Relaxed structures from a DFT study of interstitial H in amorphous Ga-Zn oxide (Ga:Zn = 1:2)

They can include metastable forms and reference structures, such as a clean host or a free molecule. Learned potentials proposed many of the starting structures, and made any amorphous part.

A periodic cell (Ga24HO84Zn48, charge -1), relaxed in r2SCAN:
157
Lattice="12.6149 0 0 0 12.6149 0 0 0 12.6149" pbc="T T T"
Zn 6.22 1.255 0.2
Ga 1.252 7.291 0.169
Zn 4.064 5.833 0.277
O 11.251 0.572 0.604
O 4.588 12.564 0.64
Zn 6.551 4.047 0.841
Zn 11.99 2.415 0.857
O 0.997 3.449 0.903
O 8.523 4.382 0.93
Zn 10.596 6.881 0.911
O 1.445 12.585 0.884
O 8.326 0.811 1.047
O 12.347 7.744 1.061
O 9.109 8.122 1.09
O 4.466 9.246 1.195
O 5.555 5.52 1.364
O 2.503 6.668 1.365
Ga 8.148 11.58 1.497
Ga 3.055 0.217 1.65
Zn 5.026 10.898 1.785
Zn 12.449 12.583 1.927
O 6.303 2.331 2.09
Zn 3.314 8.318 2.318
O 3.207 1.902 2.483
Ga 1.603 2.868 2.547
O 9.446 10.787 2.512
O 6.64 11.446 2.534
O 10.443 5.957 2.645
O 0.012 1.921 2.743
Zn 8.729 5.096 2.689
Ga 9.367 8.921 2.692
Ga 0.04 8.266 2.808
Zn 8.097 1.955 2.895
O 1.627 9.114 2.908
O 3.175 11.576 2.996
Zn 5.239 5.638 3.203
Zn 2.112 6.063 3.236
Ga 4.906 2.252 3.278
O 11.105 8.972 3.42
O 1.735 4.264 3.719
O 3.82 6.928 3.666
O 12.539 11.857 3.693
O 7.197 5.765 3.797
Zn 10.873 10.901 3.828
O 8.938 3.515 4.005
O 0.373 6.829 4.014
Zn 1.554 10.701 3.955
O 4.735 3.907 4.063
O 8.549 0.667 4.22
Ga 11.34 5.96 4.204
O 8.354 8.654 4.248
Zn 6.975 12.199 4.248
O 5.268 0.779 4.447
Zn 12.388 1.028 4.476
Zn 3.881 11.993 4.731
Ga 7.29 7.289 4.821
O 11.675 4.281 4.967
Zn 3.829 8.079 5.204
Ga 10.208 3.176 5.336
Ga 0.866 3.9 5.302
O 1.096 2.081 5.379
Zn 7.711 4.476 5.4
O 3.829 10.069 5.374
O 10.323 6.835 5.506
O 5.792 8.03 5.597
O 10.369 10.984 5.745
Zn 9.452 0.193 5.835
O 10.979 1.533 5.751
Zn 8.729 9.805 5.843
O 0.783 9.944 5.766
O 7.233 11.091 5.831
Ga 4.792 3.864 5.903
H 11.077 7.336 5.927
Zn 5.669 9.954 6.022
O 6.491 3.105 6.125
Zn 0.695 7.875 6.075
O 2.729 12.403 6.228
Zn 5.371 1.262 6.341
O 7.553 6.236 6.416
O 3.814 2.455 6.476
O 2.533 7.436 6.454
Ga 2.289 1.486 6.67
O 4.498 5.429 6.736
O 9.242 3.771 6.82
O 1.458 4.637 6.831
Zn 2.433 10.559 6.82
Ga 11.931 10.559 6.753
Zn 5.817 6.756 7.244
Zn 9.161 6.958 7.176
Ga 2.776 5.851 7.294
Zn 7.852 2.454 7.394
O 8.517 0.571 7.525
Zn 12.062 1.424 7.503
O 8.689 8.865 7.598
O 12.593 12.093 7.598
Zn 7.067 11.697 7.823
O 5.611 0.352 7.927
O 5.746 10.164 7.938
Zn 11.931 7.415 7.967
O 1.28 1.958 8.137
O 11.392 9.469 8.162
O 2.679 9.691 8.499
Zn 10.128 4.284 8.589
O 10.221 6.372 8.625
O 10.661 2.072 8.733
Zn 1.15 3.958 8.746
O 5.366 7.765 8.807
Zn 7.109 8.917 8.93
Ga 4.429 9.418 8.929
Ga 9.677 9.917 8.974
Ga 9.495 0.711 9.121
O 7.116 2.39 9.149
O 2.659 5.413 9.101
O 10.349 11.681 9.119
Ga 5.594 1.366 9.449
O 11.917 4.31 9.389
O 7.945 10.692 9.373
Ga 12.147 11.866 9.396
O 4.07 2.328 9.631
O 0.23 7.378 9.695
Zn 2.322 1.497 9.858
O 5.889 4.996 9.852
Zn 4.12 4.23 10.1
Zn 11.877 2.556 10.347
O 8.823 4.451 10.318
Zn 2.23 6.933 10.286
Zn 9.33 6.921 10.274
Zn 2.167 10.295 10.296
Ga 7.107 3.751 10.361
Zn 12.031 8.966 10.364
O 12.38 0.696 10.479
Zn 5.889 6.8 10.508
O 10.067 8.904 10.55
O 1.274 3.005 10.622
Zn 12.042 5.822 10.553
O 7.596 7.783 10.623
O 0.266 10.663 10.587
O 2.564 12.334 10.631
O 4.3 10.075 10.684
O 5.971 0.261 10.928
O 8.903 0.686 10.86
Zn 7.601 11.772 10.943
O 4.15 6.997 11.32
Zn 4.318 11.952 11.343
O 1.949 8.535 11.596
O 1.051 5.771 11.709
Zn 0.897 12.447 11.728
O 10.475 6.003 11.791
O 6.636 2.929 11.927
Ga 1.8 4.072 11.998
O 3.583 4.195 11.991
Ga 9.533 4.4 12.036
Zn 8.557 8.966 12.009
O 10.599 2.853 12.099
Zn 3.956 8.756 12.073
Ga 9.709 1.13 12.421
O 7.917 10.719 12.51

A periodic cell (Ga24HO84Zn48, charge -1), relaxed in HSE06:
157
Lattice="12.6149 0 0 0 12.6149 0 0 0 12.6149" pbc="T T T"
Zn 6.213 1.26 0.199
Ga 1.249 7.287 0.164
Zn 4.059 5.83 0.269
O 11.236 0.582 0.62
O 4.578 12.552 0.643
Zn 11.976 2.424 0.872
O 0.999 3.441 0.897
Zn 6.554 4.04 0.85
O 8.52 4.383 0.933
Zn 10.59 6.883 0.915
O 1.452 12.587 0.875
O 8.33 0.806 1.046
O 12.343 7.747 1.045
O 9.101 8.121 1.101
O 4.46 9.243 1.19
O 5.544 5.509 1.36
O 2.496 6.671 1.359
Ga 8.153 11.581 1.5
Ga 3.053 0.212 1.653
Zn 5.042 10.89 1.762
Zn 12.462 12.589 1.914
O 6.302 2.322 2.098
Zn 3.299 8.321 2.31
O 3.211 1.899 2.478
Ga 1.61 2.867 2.535
O 9.441 10.781 2.515
O 6.646 11.435 2.532
O 10.445 5.948 2.644
O 0.023 1.924 2.739
Zn 8.732 5.092 2.695
Ga 9.36 8.922 2.696
Ga 0.033 8.257 2.791
Zn 8.1 1.95 2.898
O 1.609 9.115 2.896
O 3.148 11.585 3.004
Zn 5.238 5.64 3.197
Zn 2.111 6.06 3.229
Ga 4.905 2.246 3.28
O 11.102 8.966 3.4
O 1.738 4.256 3.711
O 3.816 6.935 3.657
O 12.52 11.863 3.68
O 7.194 5.769 3.801
Zn 10.873 10.886 3.83
Zn 1.527 10.701 3.938
O 8.943 3.517 4.014
O 0.368 6.819 3.978
O 4.742 3.901 4.063
O 8.543 0.663 4.221
Ga 11.346 5.957 4.196
Zn 6.974 12.193 4.247
O 8.36 8.643 4.255
O 5.264 0.778 4.45
Zn 12.384 1.035 4.465
Zn 3.871 11.993 4.726
Ga 7.292 7.285 4.823
O 11.679 4.28 4.96
Zn 3.835 8.079 5.199
Ga 10.213 3.185 5.342
Ga 0.868 3.897 5.289
O 1.091 2.081 5.379
Zn 7.717 4.476 5.408
O 3.847 10.073 5.374
O 10.345 6.828 5.506
O 5.796 8.021 5.597
O 10.977 1.541 5.742
O 10.374 10.983 5.746
Zn 9.455 0.198 5.833
Zn 8.732 9.807 5.847
O 0.785 9.966 5.774
O 7.233 11.085 5.829
Ga 4.794 3.865 5.898
H 11.096 7.316 5.926
Zn 5.676 9.938 6.04
O 6.49 3.112 6.131
Zn 0.711 7.891 6.098
O 2.748 12.418 6.239
Zn 5.352 1.272 6.345
O 7.563 6.242 6.414
O 3.806 2.467 6.468
O 2.547 7.431 6.454
Ga 2.287 1.495 6.664
O 4.496 5.421 6.737
O 9.247 3.768 6.824
O 1.46 4.637 6.813
Zn 2.448 10.568 6.81
Ga 11.929 10.56 6.763
Zn 5.816 6.746 7.238
Zn 9.172 6.971 7.168
Ga 2.774 5.844 7.285
Zn 7.85 2.456 7.401
O 8.53 0.578 7.529
Zn 12.061 1.42 7.5
O 8.695 8.872 7.605
O 12.579 12.093 7.609
Zn 7.072 11.701 7.816
O 5.629 0.365 7.925
Zn 11.927 7.412 7.991
O 5.751 10.169 7.95
O 1.281 1.962 8.129
O 11.389 9.483 8.173
O 2.699 9.693 8.487
Zn 10.121 4.294 8.604
O 10.201 6.372 8.633
O 10.668 2.063 8.737
Zn 1.144 3.962 8.738
O 5.386 7.774 8.799
Zn 7.119 8.929 8.941
Ga 4.439 9.416 8.93
Ga 9.68 9.922 8.982
Ga 9.503 0.709 9.123
O 2.65 5.413 9.09
O 10.351 11.682 9.136
O 7.112 2.396 9.153
O 11.916 4.31 9.389
O 7.953 10.704 9.37
Ga 12.143 11.868 9.404
Ga 5.601 1.365 9.451
O 4.079 2.323 9.628
O 0.213 7.38 9.724
Zn 2.327 1.503 9.85
O 5.89 4.993 9.862
Zn 4.121 4.224 10.102
Zn 11.88 2.55 10.342
O 8.817 4.437 10.332
Zn 2.222 6.922 10.29
Zn 9.334 6.939 10.284
Zn 2.176 10.3 10.271
Ga 7.103 3.748 10.367
Zn 12.024 8.976 10.38
O 12.381 0.69 10.488
Zn 5.888 6.8 10.499
O 1.272 3.003 10.618
Zn 12.036 5.813 10.565
O 7.594 7.79 10.633
O 10.062 8.915 10.558
O 0.279 10.664 10.579
O 2.571 12.337 10.62
O 4.296 10.073 10.68
O 5.97 0.261 10.928
O 8.913 0.689 10.86
Zn 7.612 11.778 10.946
O 4.152 6.998 11.318
Zn 4.32 11.95 11.338
O 1.947 8.527 11.598
O 1.048 5.764 11.715
Zn 0.913 12.428 11.718
O 10.463 5.998 11.796
O 6.62 2.932 11.927
Ga 1.792 4.065 11.994
O 3.568 4.196 11.986
Ga 9.526 4.397 12.041
Zn 8.541 8.968 12.024
O 10.591 2.857 12.112
Zn 3.946 8.754 12.067
Ga 9.709 1.133 12.422
O 7.914 10.726 12.515

A periodic cell (Ga24HO84Zn48, charge -1), relaxed in r2SCAN:
157
Lattice="12.6149 0 0 0 12.6149 0 0 0 12.6149" pbc="T T T"
Zn 6.284 1.211 0.218
Ga 1.184 6.999 0.166
Zn 4.04 5.76 0.272
O 4.609 12.612 0.626
O 1.49 0.173 0.842
O 11.123 0.662 0.881
Zn 6.598 4.04 0.885
O 8.24 0.719 1.02
Zn 11.933 2.474 0.983
O 8.584 4.446 1.017
Zn 10.5 6.763 1.006
O 4.248 9.307 1.032
O 0.915 3.586 1.059
O 12.294 7.505 1.072
O 9.102 8.077 1.13
O 5.553 5.498 1.353
O 2.472 6.55 1.39
Ga 8.094 11.486 1.519
Ga 3.096 0.329 1.637
Zn 4.929 10.863 1.742
Zn 12.549 0.018 1.917
O 6.305 2.373 2.14
Zn 3.284 8.269 2.23
O 3.226 1.98 2.535
O 6.55 11.357 2.522
Ga 1.608 2.932 2.633
O 9.336 10.694 2.602
Ga 0.034 8.244 2.7
O 0.064 1.942 2.843
Zn 8.713 5.116 2.798
Ga 9.401 8.81 2.763
O 1.604 9.114 2.84
Zn 8.066 1.929 2.908
O 3.152 11.627 2.935
O 10.23 6.286 3.019
Zn 5.221 5.642 3.19
Ga 4.919 2.317 3.34
Zn 2.148 6.045 3.318
O 11.165 9.013 3.389
O 3.846 6.98 3.619
O 12.531 11.881 3.679
Zn 1.532 10.736 3.823
Zn 10.851 10.937 3.776
O 1.76 4.263 3.878
O 7.128 5.754 3.851
O 8.876 3.5 4.025
O 0.378 6.846 3.953
O 4.729 3.96 4.146
O 8.485 0.619 4.194
Zn 6.926 12.137 4.223
O 8.468 8.52 4.373
O 5.273 0.81 4.471
Zn 12.367 1.034 4.516
Ga 11.312 6.162 4.474
Zn 3.889 12.03 4.668
Ga 7.231 7.279 4.863
O 11.58 4.371 5.001
Zn 3.773 8.074 5.211
Ga 10.17 3.18 5.331
O 3.838 10.098 5.287
Ga 0.771 4.017 5.407
Zn 7.649 4.461 5.445
O 0.852 2.185 5.635
Zn 0.605 7.989 5.647
O 10.887 1.515 5.713
O 5.737 8.004 5.652
O 0.692 9.95 5.696
O 10.352 11.014 5.709
Zn 9.386 0.18 5.814
O 7.226 11.045 5.811
Zn 8.753 9.808 5.875
Ga 4.688 3.954 5.996
Zn 5.634 9.95 6.039
O 2.587 12.457 6.045
O 11.195 7.136 6.053
O 2.3 7.362 6.191
O 6.402 3.175 6.251
Zn 5.353 1.333 6.363
O 7.629 6.261 6.434
O 3.739 2.476 6.458
Zn 2.386 10.603 6.649
Ga 2.229 1.499 6.674
Ga 11.885 10.6 6.742
O 9.204 3.741 6.825
O 4.391 5.522 6.833
O 1.272 4.885 6.899
Zn 9.288 7.01 7.081
Zn 5.837 6.73 7.301
Zn 12.047 1.404 7.449
Zn 7.842 2.424 7.416
O 8.486 0.527 7.53
Ga 2.683 6.055 7.507
O 8.72 8.827 7.608
O 0 12.095 7.61
Zn 7.078 11.651 7.822
O 5.623 0.341 7.9
O 5.767 10.149 7.949
Zn 11.721 7.317 7.97
O 11.421 9.322 7.988
O 1.304 1.942 8.227
O 2.759 9.842 8.312
Zn 1.065 3.921 8.642
Zn 10.097 4.175 8.63
O 10.12 6.222 8.618
H 2.887 7.345 8.621
O 10.644 1.995 8.698
O 5.473 7.777 8.87
Ga 4.423 9.37 8.891
Zn 7.156 8.891 8.964
Ga 9.772 9.791 8.979
O 10.377 11.571 8.958
Ga 9.514 0.602 9.105
O 7.197 2.348 9.203
O 2.595 4.984 9.186
O 8.011 10.621 9.385
Ga 12.135 11.804 9.429
Ga 5.696 1.292 9.46
O 11.925 4.145 9.454
O 0.195 7.138 9.502
O 4.247 2.346 9.648
Zn 2.514 1.641 9.772
O 5.913 5.002 9.966
Zn 2.219 10.655 9.973
Zn 4.143 4.229 10.162
Zn 2.253 6.803 10.153
Zn 9.339 6.835 10.293
Zn 11.818 2.424 10.382
Ga 7.117 3.723 10.4
O 8.837 4.414 10.356
Zn 12.334 8.763 10.439
O 0.373 10.522 10.36
O 10.225 8.787 10.527
O 12.065 0.524 10.649
Zn 12.01 5.707 10.56
Zn 5.89 6.824 10.61
O 4.135 10.076 10.625
O 2.619 12.482 10.598
O 7.648 7.741 10.682
O 6.02 0.175 10.926
O 8.97 0.557 10.861
O 1.198 2.505 11.041
Zn 7.643 11.675 10.96
O 4.097 6.96 11.342
Zn 4.333 11.931 11.365
O 1.662 8.271 11.547
O 1.023 5.548 11.646
Zn 1.048 0.468 11.663
O 10.491 5.933 11.845
O 6.772 2.894 11.995
Zn 3.613 8.741 11.953
Zn 8.644 8.898 12.015
O 10.567 2.8 12.141
Ga 1.779 3.896 12.073
O 3.56 4.074 12.059
Ga 9.523 4.344 12.075
Ga 9.7 1.06 12.446
O 7.958 10.628 12.523

A periodic cell (Ga24HO84Zn48, charge -1), relaxed in HSE06:
157
Lattice="12.6149 0 0 0 12.6149 0 0 0 12.6149" pbc="T T T"
Zn 6.284 1.214 0.214
Ga 1.184 6.992 0.165
Zn 4.038 5.753 0.265
O 4.602 12.604 0.628
O 1.495 0.169 0.837
O 11.109 0.664 0.883
Zn 6.606 4.036 0.899
O 8.239 0.714 1.014
Zn 11.915 2.481 0.995
O 0.918 3.565 1.047
O 8.588 4.451 1.023
Zn 10.501 6.767 1.009
O 4.256 9.301 1.04
O 12.295 7.508 1.063
O 9.096 8.072 1.143
O 5.544 5.486 1.352
O 2.467 6.55 1.388
Ga 8.093 11.49 1.52
Ga 3.093 0.326 1.637
Zn 4.936 10.863 1.736
Zn 12.546 0.018 1.896
O 6.306 2.369 2.156
Zn 3.272 8.269 2.226
O 3.226 1.975 2.531
O 6.557 11.348 2.525
Ga 1.608 2.926 2.622
O 9.338 10.696 2.595
Ga 0.025 8.239 2.69
O 0.063 1.944 2.832
Zn 8.724 5.115 2.808
Ga 9.392 8.821 2.763
O 1.589 9.113 2.83
Zn 8.065 1.932 2.925
O 3.142 11.633 2.935
O 10.251 6.266 3.023
Zn 5.223 5.641 3.187
Ga 4.915 2.311 3.343
Zn 2.146 6.047 3.312
O 11.158 9.007 3.374
O 3.843 6.981 3.613
O 12.521 11.884 3.66
Zn 1.516 10.737 3.802
Zn 10.853 10.924 3.779
O 1.751 4.263 3.857
O 7.129 5.758 3.852
O 0.377 6.854 3.946
O 8.887 3.503 4.042
O 4.73 3.953 4.147
O 8.48 0.619 4.203
Zn 6.929 12.132 4.225
O 8.467 8.518 4.372
O 5.265 0.807 4.473
Zn 12.363 1.039 4.5
Ga 11.324 6.162 4.481
Zn 3.877 12.029 4.666
Ga 7.234 7.277 4.862
O 11.588 4.373 5.01
Zn 3.778 8.069 5.205
Ga 10.179 3.189 5.346
O 3.849 10.097 5.287
Ga 0.78 4.009 5.392
Zn 7.655 4.46 5.451
O 0.871 2.181 5.605
Zn 0.613 7.992 5.639
O 10.897 1.525 5.711
O 5.742 7.995 5.65
O 0.688 9.954 5.699
O 10.357 11.015 5.709
Zn 9.395 0.188 5.817
O 7.222 11.037 5.812
Zn 8.754 9.809 5.877
Ga 4.692 3.952 5.993
O 11.21 7.127 6.06
Zn 5.637 9.935 6.054
O 2.6 12.461 6.059
O 2.304 7.361 6.193
O 6.403 3.178 6.253
Zn 5.342 1.34 6.363
O 7.636 6.263 6.427
O 3.738 2.483 6.458
Zn 2.394 10.598 6.641
Ga 2.231 1.505 6.659
Ga 11.885 10.6 6.745
O 9.212 3.739 6.836
O 4.393 5.514 6.832
O 1.289 4.873 6.879
Zn 9.287 7.013 7.086
Zn 5.834 6.726 7.295
Zn 7.841 2.427 7.426
O 8.498 0.534 7.534
Zn 12.047 1.392 7.455
Ga 2.686 6.049 7.498
O 8.724 8.831 7.614
O 12.604 12.087 7.622
Zn 7.077 11.653 7.817
O 5.64 0.355 7.899
Zn 11.706 7.333 7.995
O 11.411 9.329 7.986
O 5.765 10.151 7.961
O 1.305 1.949 8.206
O 2.773 9.847 8.307
Zn 1.061 3.929 8.625
Zn 10.091 4.188 8.646
O 10.109 6.234 8.63
H 2.899 7.358 8.608
O 10.652 1.982 8.706
O 5.481 7.783 8.862
Ga 4.425 9.367 8.896
Zn 7.159 8.902 8.971
Ga 9.77 9.794 8.985
O 10.378 11.568 8.969
Ga 9.521 0.597 9.107
O 7.188 2.357 9.208
O 2.586 4.997 9.18
O 11.923 4.142 9.449
O 8.015 10.632 9.383
Ga 12.13 11.797 9.439
Ga 5.696 1.296 9.46
O 0.184 7.147 9.524
O 4.245 2.342 9.639
Zn 2.512 1.641 9.756
O 5.911 4.997 9.973
Zn 2.225 10.66 9.959
Zn 4.137 4.225 10.155
Zn 2.253 6.814 10.15
Zn 9.35 6.861 10.309
Zn 11.821 2.416 10.38
Ga 7.112 3.723 10.406
O 8.83 4.402 10.368
O 0.381 10.52 10.354
O 10.224 8.799 10.532
Zn 12.33 8.769 10.469
Zn 12.013 5.697 10.563
Zn 5.888 6.821 10.597
O 4.133 10.072 10.625
O 2.625 12.484 10.583
O 12.073 0.516 10.652
O 7.646 7.749 10.689
O 6.017 0.178 10.923
O 8.978 0.557 10.86
O 1.2 2.502 11.028
Zn 7.649 11.681 10.961
O 4.103 6.963 11.345
Zn 4.333 11.931 11.358
O 1.666 8.266 11.559
Zn 1.065 0.464 11.654
O 1.011 5.539 11.661
O 10.483 5.93 11.847
O 6.758 2.9 11.998
O 3.546 4.075 12.048
Zn 3.622 8.739 11.958
Zn 8.611 8.897 12.038
Ga 1.771 3.89 12.065
Ga 9.518 4.346 12.079
O 10.557 2.803 12.152
Ga 9.696 1.062 12.446
O 7.946 10.635 12.528

A periodic cell (Ga24HO84Zn48, charge -1), relaxed in r2SCAN:
157
Lattice="12.6149 0 0 0 12.6149 0 0 0 12.6149" pbc="T T T"
Zn 6.223 1.249 0.21
Ga 1.246 7.283 0.177
Zn 4.058 5.817 0.291
O 11.234 0.561 0.627
O 4.587 12.559 0.653
Zn 11.973 2.404 0.875
O 0.983 3.436 0.917
Zn 6.567 4.044 0.862
Zn 10.608 6.847 0.923
O 1.438 12.583 0.893
O 8.309 0.795 1.047
O 8.534 4.382 0.959
O 12.342 7.748 1.068
O 9.106 8.088 1.089
O 4.457 9.236 1.205
O 5.553 5.508 1.373
O 2.495 6.656 1.377
Ga 8.139 11.568 1.496
Ga 3.05 0.214 1.657
Zn 5.008 10.89 1.803
Zn 12.444 12.57 1.937
O 6.303 2.325 2.107
Zn 3.305 8.307 2.326
O 3.199 1.897 2.494
O 9.447 10.779 2.514
O 6.643 11.399 2.544
Ga 1.591 2.857 2.559
O 10.523 5.897 2.64
Zn 8.778 5.09 2.724
Ga 9.352 8.928 2.662
O 0.002 1.907 2.761
Ga 0.033 8.256 2.816
Zn 8.095 1.955 2.912
O 1.615 9.114 2.898
O 3.175 11.569 3.001
Zn 5.248 5.625 3.213
Zn 2.124 6.044 3.247
Ga 4.899 2.248 3.287
O 11.075 8.922 3.446
O 1.71 4.254 3.733
O 3.825 6.917 3.67
O 12.531 11.832 3.699
O 7.208 5.752 3.81
Zn 10.87 10.873 3.846
O 8.948 3.501 4.02
O 0.392 6.837 4.041
Zn 1.556 10.683 3.97
O 4.723 3.901 4.076
O 8.548 0.647 4.218
Ga 11.385 5.937 4.236
Zn 6.962 12.2 4.243
O 8.432 8.591 4.294
O 5.261 0.768 4.451
Zn 12.389 1.002 4.489
Zn 3.868 11.985 4.741
Ga 7.274 7.263 4.851
H 9.872 7.546 4.872
O 11.682 4.287 5.046
Zn 3.822 8.054 5.218
Ga 0.877 3.875 5.331
O 10.111 6.729 5.349
O 1.096 2.055 5.395
Ga 10.211 3.164 5.355
Zn 7.726 4.48 5.43
O 3.804 10.05 5.369
O 5.788 8.03 5.602
Zn 9.449 0.191 5.839
O 10.98 1.519 5.76
O 0.766 9.914 5.766
O 10.358 10.973 5.754
O 7.201 11.087 5.827
Ga 4.79 3.854 5.917
Zn 8.697 9.837 5.876
Zn 5.636 9.95 6.03
O 6.493 3.096 6.128
Zn 0.67 7.823 6.055
O 2.724 12.379 6.242
Zn 5.376 1.251 6.346
O 3.815 2.436 6.48
O 7.545 6.235 6.457
O 2.527 7.419 6.465
Ga 2.292 1.464 6.688
O 9.236 3.754 6.834
O 4.499 5.418 6.752
Zn 2.412 10.527 6.825
Ga 11.922 10.527 6.763
O 1.487 4.598 6.855
Zn 9.212 6.962 7.153
Ga 2.776 5.842 7.314
Zn 5.816 6.739 7.272
Zn 7.843 2.439 7.405
O 8.509 0.553 7.529
Zn 12.065 1.399 7.513
O 8.681 8.848 7.593
O 12.589 12.064 7.604
Zn 7.056 11.684 7.836
O 5.608 0.344 7.936
Zn 11.917 7.345 7.925
O 5.74 10.152 7.944
O 1.281 1.93 8.155
O 11.38 9.426 8.156
O 2.675 9.683 8.511
Zn 10.126 4.254 8.603
O 10.217 6.333 8.615
O 10.659 2.049 8.738
Zn 1.152 3.938 8.765
O 5.357 7.757 8.824
Zn 7.104 8.894 8.935
Ga 4.424 9.411 8.942
Ga 9.672 9.891 8.974
Ga 9.494 0.687 9.123
O 2.661 5.396 9.121
O 10.345 11.655 9.111
O 7.116 2.378 9.162
O 11.916 4.284 9.404
O 7.939 10.67 9.376
Ga 12.142 11.846 9.403
Ga 5.593 1.353 9.461
O 4.071 2.315 9.649
O 0.229 7.345 9.678
Zn 2.327 1.481 9.876
O 5.883 4.983 9.863
Zn 4.114 4.219 10.119
O 8.82 4.445 10.333
Zn 2.217 6.921 10.289
Zn 9.325 6.887 10.267
Zn 12.031 8.937 10.32
Zn 2.16 10.277 10.31
Zn 11.873 2.534 10.36
Ga 7.105 3.742 10.372
O 12.358 0.671 10.496
Zn 5.883 6.786 10.523
O 10.063 8.874 10.543
O 1.27 2.983 10.639
Zn 12.04 5.806 10.557
O 7.595 7.759 10.624
O 0.257 10.637 10.585
O 2.559 12.318 10.649
O 4.3 10.064 10.698
O 5.971 0.246 10.939
O 8.904 0.658 10.862
Zn 7.598 11.749 10.949
O 4.147 6.981 11.337
Zn 4.316 11.939 11.358
O 1.947 8.519 11.599
O 1.042 5.758 11.724
Zn 0.891 12.431 11.737
O 10.474 5.987 11.796
O 6.653 2.923 11.946
Ga 1.789 4.058 12.013
O 3.573 4.177 12.009
Zn 8.564 8.94 11.999
O 10.588 2.835 12.109
Ga 9.529 4.388 12.053
Zn 3.954 8.74 12.083
Ga 9.7 1.114 12.425
O 7.93 10.694 12.513

A periodic cell (Ga24HO84Zn48, charge -1), relaxed in HSE06:
157
Lattice="12.6149 0 0 0 12.6149 0 0 0 12.6149" pbc="T T T"
Zn 6.218 1.253 0.21
Ga 1.245 7.278 0.171
Zn 4.055 5.813 0.282
O 11.219 0.57 0.641
O 4.578 12.55 0.657
Zn 11.961 2.413 0.888
O 0.986 3.426 0.909
Zn 6.571 4.037 0.873
Zn 10.603 6.85 0.927
O 1.445 12.584 0.884
O 8.312 0.789 1.047
O 8.533 4.383 0.963
O 12.341 7.746 1.054
O 9.1 8.089 1.1
O 4.453 9.235 1.2
O 5.543 5.496 1.371
O 2.488 6.658 1.371
Ga 8.142 11.569 1.501
Ga 3.048 0.211 1.66
Zn 5.019 10.886 1.786
Zn 12.456 12.577 1.923
O 6.302 2.317 2.117
Zn 3.293 8.309 2.316
O 3.203 1.894 2.49
Ga 1.598 2.857 2.548
O 9.438 10.772 2.521
O 6.646 11.392 2.543
O 10.522 5.897 2.645
Zn 8.782 5.085 2.73
Ga 9.349 8.927 2.667
O 0.014 1.911 2.756
Ga 0.029 8.248 2.799
Zn 8.097 1.95 2.919
O 1.599 9.115 2.886
O 3.152 11.578 3.006
Zn 5.247 5.626 3.208
Zn 2.122 6.043 3.241
Ga 4.898 2.242 3.291
O 11.077 8.921 3.426
O 1.713 4.248 3.723
O 3.822 6.923 3.66
O 12.513 11.841 3.685
O 7.205 5.755 3.815
Zn 10.87 10.859 3.848
O 8.953 3.501 4.03
O 0.387 6.831 4.012
Zn 1.529 10.685 3.953
O 4.73 3.894 4.078
O 8.541 0.643 4.223
Ga 11.386 5.943 4.236
Zn 6.962 12.191 4.243
O 8.443 8.575 4.301
O 5.258 0.766 4.455
Zn 12.385 1.011 4.478
Zn 3.86 11.984 4.737
Ga 7.278 7.257 4.856
H 9.847 7.53 4.862
O 11.684 4.29 5.037
Zn 3.829 8.056 5.211
Ga 0.877 3.874 5.317
O 10.112 6.73 5.345
O 1.092 2.058 5.392
Ga 10.216 3.174 5.362
Zn 7.73 4.479 5.438
O 3.827 10.056 5.37
O 5.793 8.019 5.602
Zn 9.454 0.194 5.839
O 10.979 1.528 5.752
O 0.768 9.935 5.769
O 10.366 10.971 5.757
O 7.207 11.078 5.827
Ga 4.791 3.854 5.914
Zn 8.707 9.835 5.881
Zn 5.649 9.933 6.048
O 6.49 3.102 6.137
Zn 0.676 7.827 6.064
O 2.736 12.392 6.249
Zn 5.359 1.261 6.35
O 3.807 2.446 6.473
O 7.551 6.238 6.457
O 2.539 7.413 6.456
Ga 2.289 1.472 6.68
O 9.241 3.75 6.839
O 1.487 4.597 6.837
O 4.494 5.409 6.753
Zn 2.427 10.532 6.812
Ga 11.925 10.527 6.772
Zn 9.219 6.969 7.152
Ga 2.771 5.838 7.303
Zn 5.812 6.729 7.267
Zn 7.841 2.44 7.413
O 8.522 0.559 7.534
Zn 12.063 1.396 7.512
O 8.691 8.853 7.603
O 12.575 12.066 7.614
Zn 7.061 11.688 7.829
O 5.625 0.356 7.934
Zn 11.922 7.332 7.94
O 5.747 10.156 7.955
O 1.282 1.934 8.145
O 11.38 9.445 8.172
O 2.697 9.683 8.499
Zn 10.118 4.264 8.619
O 10.198 6.334 8.626
O 10.665 2.04 8.743
Zn 1.146 3.943 8.754
O 5.378 7.766 8.817
Zn 7.116 8.905 8.945
Ga 4.436 9.409 8.943
Ga 9.676 9.899 8.983
Ga 9.501 0.686 9.128
O 2.653 5.398 9.107
O 10.346 11.659 9.132
O 7.111 2.382 9.168
O 11.914 4.284 9.404
O 7.948 10.682 9.374
Ga 12.139 11.849 9.411
Ga 5.599 1.352 9.463
O 4.078 2.31 9.644
O 0.213 7.345 9.704
Zn 2.33 1.486 9.866
O 5.885 4.978 9.873
Zn 4.114 4.214 10.117
O 8.813 4.428 10.347
Zn 2.206 6.911 10.291
Zn 9.331 6.907 10.279
Zn 12.024 8.947 10.324
Zn 2.171 10.282 10.285
Zn 11.878 2.528 10.355
Ga 7.1 3.737 10.38
O 12.364 0.666 10.504
Zn 5.883 6.785 10.514
O 1.27 2.983 10.633
Zn 12.034 5.798 10.568
O 7.595 7.766 10.633
O 10.059 8.887 10.552
O 0.271 10.639 10.579
O 2.567 12.32 10.638
O 4.298 10.062 10.693
O 5.97 0.246 10.939
O 8.911 0.664 10.865
Zn 7.608 11.756 10.953
O 4.152 6.981 11.335
Zn 4.318 11.938 11.355
O 1.947 8.511 11.6
O 1.039 5.75 11.729
Zn 0.907 12.408 11.726
O 10.462 5.981 11.802
O 6.637 2.926 11.948
Ga 1.783 4.052 12.007
O 3.56 4.179 12.002
Zn 8.55 8.944 12.014
O 10.581 2.839 12.122
Ga 9.523 4.385 12.057
Zn 3.947 8.738 12.076
Ga 9.699 1.116 12.428
O 7.927 10.701 12.52
